Relaxed surfaces of MgS3Ta6 (I4/mmm)

Miller indices refer to the conventional cell with roughly a = 3.3 Å, c = 31.8 Å. A slab's termination, or an adsorbate's site, needn't be the most stable one. Unless it was free, the lattice is the bulk crystal's, which may come from another functional.

A (001) slab (1 Mg, 3 S and 6 Ta atoms), relaxed in r2SCAN+rVV10 with the first 4 atoms held:
10
Lattice="3.3396 0 0 0 3.3396 0 0 0 27.9131" pbc="T T F"
Ta 1.67 1.67 11.712
Ta 0 0 13.384
Ta 1.67 1.67 14.968
Ta 0 0 16.653
S 0 0 7.446
Ta 1.67 1.67 8.475
Ta 0 0 10.136
S 1.67 1.67 17.647
Mg 1.67 1.67 20.425
S 0 0 20.55

A (114) slab (5 Mg, 15 S and 30 Ta atoms), relaxed in r2SCAN+rVV10 with the first 18 atoms held:
50
Lattice="4.723 0 0 2.3615 16.5202 0 0 0 26.8664" pbc="T T F"
Ta 2.361 7.711 11.409
Ta 4.723 9.229 11.862
S 4.723 1.35 11.976
Ta 2.361 2.301 12.26
Ta 2.361 10.844 12.344
S 4.723 11.795 12.628
Ta 4.723 3.916 12.741
Ta 2.361 5.433 13.194
S 2.361 14.495 13.433
Mg 4.723 14.495 13.433
Ta 4.723 7.036 13.672
Ta 2.361 8.554 14.125
S 2.361 0.675 14.239
Ta 4.723 1.626 14.523
Ta 4.723 10.169 14.607
S 2.361 11.12 14.891
Ta 2.361 3.241 15.004
Ta 4.723 4.758 15.457
S 4.723 3.204 7.28
Ta 2.361 3.813 7.97
Ta 4.723 5.422 8.354
S 4.723 0.11 8.834
Ta 2.361 6.759 8.816
Mg 4.723 16.152 9.01
Ta 4.723 8.363 9.273
Ta 2.361 9.745 9.579
S 2.361 2.084 9.749
Ta 4.723 2.853 9.891
S 2.361 12.169 10.007
Ta 4.723 11.38 10.214
Ta 2.361 4.59 10.536
S 4.723 14.506 10.767
Ta 4.723 6.135 11.012
Mg 2.361 15.202 10.994
Ta 2.361 6.334 15.855
Mg 2.361 13.788 15.873
S 4.723 14.484 16.099
Ta 4.723 7.88 16.33
Ta 2.361 1.089 16.653
S 4.723 0.301 16.859
Ta 2.361 9.617 16.975
S 4.723 10.385 17.118
Ta 4.723 2.724 17.287
Ta 2.361 4.107 17.594
Mg 4.723 12.838 17.857
S 2.361 12.359 18.032
Ta 4.723 5.71 18.05
Ta 2.361 7.048 18.512
Ta 4.723 8.656 18.897
S 2.361 9.266 19.586

A (114) slab (8 Mg, 24 S and 48 Ta atoms), relaxed in r2SCAN+rVV10 with the first 18 atoms held:
80
Lattice="4.723 0 0 2.3615 16.5202 0 0 0 33.6552" pbc="T T F"
S 2.361 11.12 14.891
Ta 2.361 3.241 15.004
Ta 4.723 4.758 15.457
Mg 2.361 13.82 15.696
S 4.723 13.82 15.696
Ta 2.361 6.361 15.935
Ta 4.723 7.879 16.388
S 0 -0.001 16.502
Ta 2.361 0.951 16.785
Ta 2.361 9.493 16.87
S 4.723 10.445 17.154
Ta 4.723 2.565 17.267
Ta 2.361 4.083 17.72
S 2.361 13.145 17.959
Mg 4.723 13.145 17.959
Ta 4.723 5.686 18.198
Ta 2.361 7.204 18.651
S 4.723 15.845 18.765
S 4.723 3.256 7.341
Ta 2.361 3.852 8.039
Ta 4.723 5.454 8.461
S 4.723 0.116 8.762
Mg 4.723 16.166 8.886
Ta 2.361 6.792 8.983
Ta 4.723 8.395 9.459
S 2.361 2.057 9.76
Ta 2.361 9.791 9.775
Ta 4.723 2.833 9.937
S 2.361 12.22 9.914
Ta 4.723 11.52 10.294
S 4.723 14.412 10.549
Ta 2.361 4.573 10.605
Mg 2.361 15.037 10.774
Ta 4.723 6.14 11.12
Ta 2.361 7.692 11.583
S 4.723 1.242 11.99
Ta 4.723 9.299 11.992
Ta 2.361 2.248 12.264
Ta 2.361 11.103 12.365
Ta 4.723 3.848 12.748
S 4.723 11.842 12.711
S 2.361 14.058 13.081
Ta 2.361 5.406 13.264
Mg 4.723 14.542 13.305
Ta 4.723 7.04 13.747
S 2.361 0.61 14.211
Ta 2.361 8.606 14.185
Ta 4.723 1.635 14.524
Ta 4.723 10.233 14.627
Ta 4.723 0.211 19.028
Ta 4.723 8.809 19.132
S 2.361 9.834 19.444
Ta 2.361 1.838 19.471
Ta 4.723 3.404 19.908
Mg 2.361 12.422 20.35
Ta 2.361 5.038 20.391
S 4.723 12.906 20.574
Ta 4.723 6.596 20.907
S 2.361 15.122 20.944
Ta 4.723 15.861 21.29
Ta 2.361 8.196 21.391
Ta 4.723 1.145 21.663
S 4.723 9.202 21.666
Ta 2.361 2.752 22.072
Ta 4.723 4.304 22.535
Mg 4.723 11.928 22.882
Ta 2.361 5.871 23.05
S 2.361 12.553 23.106
Ta 2.361 15.444 23.361
Ta 4.723 7.611 23.718
S 4.723 14.744 23.741
Ta 2.361 0.653 23.88
S 2.361 8.387 23.896
Ta 4.723 2.049 24.196
Ta 2.361 3.652 24.672
Mg 2.361 10.798 24.769
S 4.723 10.328 24.894
Ta 4.723 4.99 25.194
Ta 2.361 6.592 25.616
S 4.723 7.188 26.314

A (112) slab (5 Mg, 15 S and 30 Ta atoms), relaxed in r2SCAN+rVV10 with the first 18 atoms held:
50
Lattice="4.723 0 0 0 16.0058 0 0 0 26.1625" pbc="T T F"
Ta 2.361 11.541 11.143
S 0 12.522 11.29
Mg 0 15.309 11.706
S 2.361 15.309 11.706
S 0 2.09 12.121
Ta 2.361 3.072 12.268
Ta 0 4.738 12.516
Ta 2.361 6.305 12.75
Ta 0 7.959 12.997
Ta 2.361 9.525 13.23
Ta 0 11.192 13.479
S 2.361 12.174 13.625
S 0 14.961 14.041
Mg 2.361 14.961 14.041
S 2.361 1.742 14.457
Ta 0 2.723 14.603
Ta 2.361 4.39 14.852
Ta 0 5.957 15.086
S 0 3.188 7.318
Ta 2.361 3.954 7.851
Ta 0 5.594 7.974
Ta 2.361 6.994 8.269
Ta 0 8.65 8.516
Ta 2.361 10.058 8.642
S 2.361 12.505 8.577
S 0 14.823 8.921
Ta 0 11.848 8.97
Mg 2.361 15.018 9.294
S 2.361 2.386 9.803
Ta 0 3.409 9.925
Ta 2.361 5.076 10.256
Ta 0 6.677 10.51
Ta 2.361 8.28 10.745
Ta 0 9.883 10.94
Ta 2.361 7.598 15.263
Ta 0 9.193 15.522
Ta 2.361 10.851 15.829
S 0 11.877 15.874
Mg 0 14.491 16.555
S 2.361 15.127 16.728
Ta 2.361 2.533 16.793
S 0 1.738 17.083
Ta 0 4.204 17.183
Ta 2.361 5.656 17.3
Ta 0 7.301 17.51
Ta 2.361 8.683 17.774
Ta 0 10.506 17.941
S 2.361 11.021 18.481
Mg 2.361 13.572 18.593
S 0 13.197 18.906

A (112) slab (10 Mg, 30 S and 60 Ta atoms), relaxed in r2SCAN+rVV10 with the first 40 atoms held:
100
Lattice="4.723 0 0 0 32.0116 0 0 0 26.5782" pbc="T T F"
Ta 2.361 8.307 11.077
Ta 2.361 24.313 11.077
Ta 0 9.874 11.311
Ta 0 25.88 11.311
Ta 2.361 11.541 11.559
Ta 2.361 27.546 11.559
S 0 12.522 11.706
S 0 28.528 11.706
Mg 0 15.309 12.121
S 2.361 15.309 12.121
Mg 0 31.315 12.121
S 2.361 31.315 12.121
S 0 2.09 12.537
S 0 18.096 12.537
Ta 2.361 3.072 12.683
Ta 2.361 19.077 12.683
Ta 0 4.738 12.932
Ta 0 20.744 12.932
Ta 2.361 6.305 13.166
Ta 2.361 22.311 13.166
Ta 0 7.959 13.412
Ta 0 23.965 13.412
Ta 2.361 9.525 13.646
Ta 2.361 25.531 13.646
Ta 0 11.192 13.895
Ta 0 27.198 13.895
S 2.361 12.174 14.041
S 2.361 28.18 14.041
S 0 14.961 14.457
Mg 2.361 14.961 14.457
S 0 30.966 14.457
Mg 2.361 30.966 14.457
S 2.361 1.742 14.873
S 2.361 17.747 14.873
Ta 0 2.723 15.019
Ta 0 18.729 15.019
Ta 2.361 4.39 15.268
Ta 2.361 20.396 15.268
Ta 0 5.957 15.501
Ta 0 21.962 15.501
S 2.361 1.069 7.255
Mg 0 0.692 7.567
S 0 3.246 7.687
S 0 19.172 7.733
Ta 2.361 3.763 8.224
Ta 2.361 19.941 8.262
Ta 0 5.582 8.393
Ta 0 21.586 8.377
Ta 2.361 22.974 8.648
Ta 2.361 6.984 8.651
Ta 0 8.614 8.878
Ta 0 24.642 8.87
Ta 2.361 10.078 9.009
S 2.361 12.523 9.015
Ta 2.361 26.064 8.976
S 2.361 28.535 9.073
S 0 14.84 9.338
Ta 0 11.856 9.376
Ta 0 27.74 9.373
S 0 31.151 9.435
Mg 2.361 31.787 9.606
Mg 2.361 15.042 9.708
S 2.361 18.39 10.221
S 2.361 2.385 10.291
Ta 0 3.412 10.336
Ta 0 19.418 10.341
Ta 2.361 5.073 10.639
Ta 2.361 21.085 10.661
Ta 0 6.668 10.904
Ta 0 22.688 10.903
Ta 2.361 7.595 15.675
Ta 2.361 23.588 15.676
Ta 0 9.191 15.939
Ta 0 25.19 15.917
Ta 2.361 10.852 16.242
Ta 2.361 26.858 16.237
S 0 11.878 16.287
S 0 27.885 16.357
Mg 0 31.233 16.87
Mg 0 14.489 16.973
S 2.361 15.125 17.143
Ta 2.361 2.407 17.202
Ta 2.361 18.536 17.205
S 2.361 31.435 17.24
S 0 17.74 17.505
S 0 1.741 17.563
Ta 0 4.186 17.569
Ta 0 20.211 17.602
Ta 2.361 5.65 17.7
Ta 2.361 21.634 17.708
Ta 0 7.28 17.927
Ta 0 23.301 17.931
Ta 2.361 8.682 18.186
Ta 2.361 24.69 18.202
Ta 0 26.334 18.317
Ta 0 10.501 18.354
S 2.361 27.104 18.845
S 2.361 11.018 18.891
Mg 2.361 13.572 19.011
S 0 13.194 19.323

A (211) slab (7 Mg, 21 S and 42 Ta atoms), relaxed in r2SCAN+rVV10 with the first 27 atoms held:
70
Lattice="7.4676 0 0 2.2403 15.8483 0 0 0 25.1636" pbc="T T F"
Ta 5.974 5.7 10.741
S 5.974 3.026 10.867
Mg 5.974 0.211 11
S 8.214 13.245 11.133
Ta 8.214 10.57 11.259
Ta 8.214 7.318 11.413
Ta 0.747 4.052 11.567
S 0.747 0.246 11.746
Ta 2.987 12.289 11.926
Ta 2.987 9.023 12.08
Ta 2.987 5.771 12.233
S 2.987 3.096 12.359
Mg 2.987 0.281 12.492
S 5.227 13.315 12.625
Ta 5.227 10.641 12.751
Ta 5.227 7.388 12.904
Ta 5.227 4.123 13.058
S 5.227 0.317 13.238
Ta 7.468 12.359 13.417
Ta 7.468 9.094 13.572
Ta 7.468 5.841 13.725
S 7.468 3.166 13.851
Mg 7.468 0.352 13.984
S 2.24 13.386 14.117
Ta 2.24 10.711 14.243
Ta 2.24 7.458 14.396
Ta 2.24 4.193 14.55
S 4.645 3.358 7.626
Ta 4.325 8.787 7.843
Ta 4.479 11.649 7.774
Ta 4.348 5.779 7.978
S 6.802 12.739 7.997
Mg 5.015 1.067 8.227
Ta 6.653 10.237 8.333
Ta 6.641 7.194 8.499
S 9.18 15.691 8.485
Ta 6.732 4.216 8.726
Ta 8.956 11.969 9.04
Ta 1.516 8.903 9.079
S 1.479 3.239 9.223
Ta 1.597 5.816 9.209
Mg 1.4 0.716 9.494
S 3.68 13.074 9.65
S 3.677 0.089 9.926
Ta 3.742 10.447 9.906
Ta 3.711 4.04 10.037
Ta 3.736 7.312 10.049
Ta 5.973 12.261 10.419
Ta 5.99 8.907 10.642
Ta 4.469 9.106 14.943
S 4.559 15.435 14.886
Ta 4.539 12.613 14.961
Ta 4.443 5.889 15.277
S 4.539 3.358 15.382
Mg 4.443 0.715 15.763
Ta 6.677 7.53 15.843
Ta 6.639 10.628 15.752
S 6.82 13.177 15.79
Ta 6.966 4.217 15.997
Ta 9.008 12.251 16.252
S 6.784 1.214 16.367
Ta 1.581 9.211 16.489
Ta 1.457 6.145 16.687
Mg 1.335 0.154 17.022
Ta 3.927 10.762 16.967
Ta 2.72 3.715 17.121
Ta 3.782 7.677 17.106
S 3.558 13.184 17.331
S 3.175 1.469 17.869
S 0.666 4.335 18.192

A (111) slab (9 Mg, 27 S and 54 Ta atoms), relaxed in r2SCAN+rVV10 with the first 34 atoms held:
90
Lattice="4.723 0 0 -2.3615 31.7493 0 0 0 25.2876" pbc="T T F"
Mg 0 15.611 10.773
S 2.361 15.611 10.773
S 0 18.421 10.982
Ta 2.361 19.411 11.056
Ta 0 21.091 11.182
Ta 2.361 22.671 11.299
Ta 0 24.338 11.424
Ta 2.361 25.918 11.542
Ta 0 27.598 11.667
S 2.361 28.588 11.741
S 0 31.398 11.95
Mg 2.361 31.398 11.95
S 0 2.458 12.16
Ta 2.361 3.448 12.234
Ta 0 5.129 12.359
Ta 2.361 6.708 12.477
Ta 0 8.376 12.601
Ta 2.361 9.955 12.719
Ta 0 11.636 12.844
S 2.361 12.626 12.918
S 0 15.436 13.128
Mg 2.361 15.436 13.128
S 2.361 18.245 13.337
Ta 0 19.235 13.411
Ta 2.361 20.916 13.537
Ta 0 22.495 13.654
Ta 2.361 24.163 13.779
Ta 0 25.742 13.897
Ta 2.361 27.423 14.022
S 0 28.413 14.096
Mg 0 31.222 14.305
S 2.361 31.222 14.305
S 2.361 2.283 14.515
Ta 0 3.273 14.589
S 0 3.194 7.289
Ta 2.361 3.994 7.765
Ta 0 5.647 7.758
Ta 2.361 7.045 7.959
S 2.361 12.662 7.973
Ta 0 8.728 8.083
Ta 2.361 10.157 8.097
S 0 16.675 8.17
Ta 0 11.783 8.333
S 2.361 19 8.344
Mg 2.361 16.421 8.484
Ta 0 19.561 8.858
Ta 2.361 21.376 8.917
Ta 0 22.841 9.093
S 0 28.421 9.056
Ta 2.361 24.503 9.214
S 2.361 30.761 9.223
Ta 0 25.983 9.258
Ta 2.361 27.777 9.471
Mg 0 30.977 9.559
S 2.361 2.578 9.824
Ta 0 3.608 9.875
Ta 2.361 5.293 10.079
Ta 0 6.91 10.215
Ta 2.361 8.518 10.329
Ta 0 10.135 10.435
Ta 2.361 11.852 10.478
S 0 12.835 10.582
Ta 2.361 4.976 14.651
Ta 0 6.589 14.75
Ta 2.361 8.206 14.869
Ta 0 9.816 15.019
Ta 2.361 11.487 15.214
S 0 12.52 15.18
Ta 2.361 19.161 15.605
Mg 0 15.19 15.67
S 2.361 15.841 15.795
Ta 0 20.867 15.841
Ta 2.361 22.34 15.873
S 0 18.403 15.963
Ta 0 24.008 15.987
Ta 2.361 25.46 16.169
Ta 0 27.273 16.22
Mg 2.361 30.406 16.591
S 2.361 27.835 16.74
Ta 2.361 3.353 16.758
S 0 30.173 16.902
Ta 0 4.977 16.988
Ta 2.361 6.418 17.011
S 0 2.475 17.097
Ta 0 8.081 17.121
Ta 2.361 9.471 17.308
Ta 0 11.301 17.341
S 2.361 11.854 17.849
Mg 2.361 14.411 17.764
S 0 14.062 18.1

A (116) slab (5 Mg, 15 S and 30 Ta atoms), relaxed in r2SCAN+rVV10 with the first 22 atoms held:
50
Lattice="4.723 0 0 0 17.3436 0 0 0 27.6865" pbc="T T F"
S 2.361 11.878 11.615
S 0 0.643 11.761
Ta 2.361 7.023 12.029
Ta 2.361 1.549 12.166
Ta 0 8.469 12.676
S 0 14.45 12.766
Mg 2.361 14.45 12.766
Ta 0 3.087 12.855
Ta 2.361 10.007 13.365
Ta 2.361 4.532 13.502
S 0 10.913 13.77
S 2.361 17.022 13.916
Ta 0 6.059 14.185
Ta 0 0.584 14.322
Ta 2.361 7.505 14.832
Mg 0 13.485 14.921
S 2.361 13.485 14.921
Ta 2.361 2.122 15.01
Ta 0 9.043 15.52
Ta 0 3.568 15.657
S 2.361 9.949 15.926
S 0 16.057 16.072
S 0 3.176 7.365
Ta 2.361 3.682 8.124
S 0 17.288 8.479
Mg 2.361 16.739 8.602
Ta 0 5.242 8.705
Ta 2.361 6.481 9.339
S 2.361 1.722 9.652
Ta 0 2.434 9.899
Ta 0 8.042 10.007
S 2.361 14.979 10.179
Mg 0 15.599 10.525
Ta 2.361 9.423 10.564
Ta 2.361 4.085 10.764
Ta 0 5.546 11.428
Ta 0 10.842 11.355
Ta 2.361 5.05 16.26
Ta 2.361 17.098 16.332
Ta 0 6.514 16.921
Mg 2.361 12.366 17.039
Ta 0 1.171 17.122
S 0 12.365 17.31
Ta 2.361 8.035 17.649
Ta 2.361 2.556 17.679
S 0 8.952 18.059
Ta 0 4.119 18.346
Ta 2.361 5.363 18.989
Ta 0 6.935 19.526
S 2.361 7.525 20.231
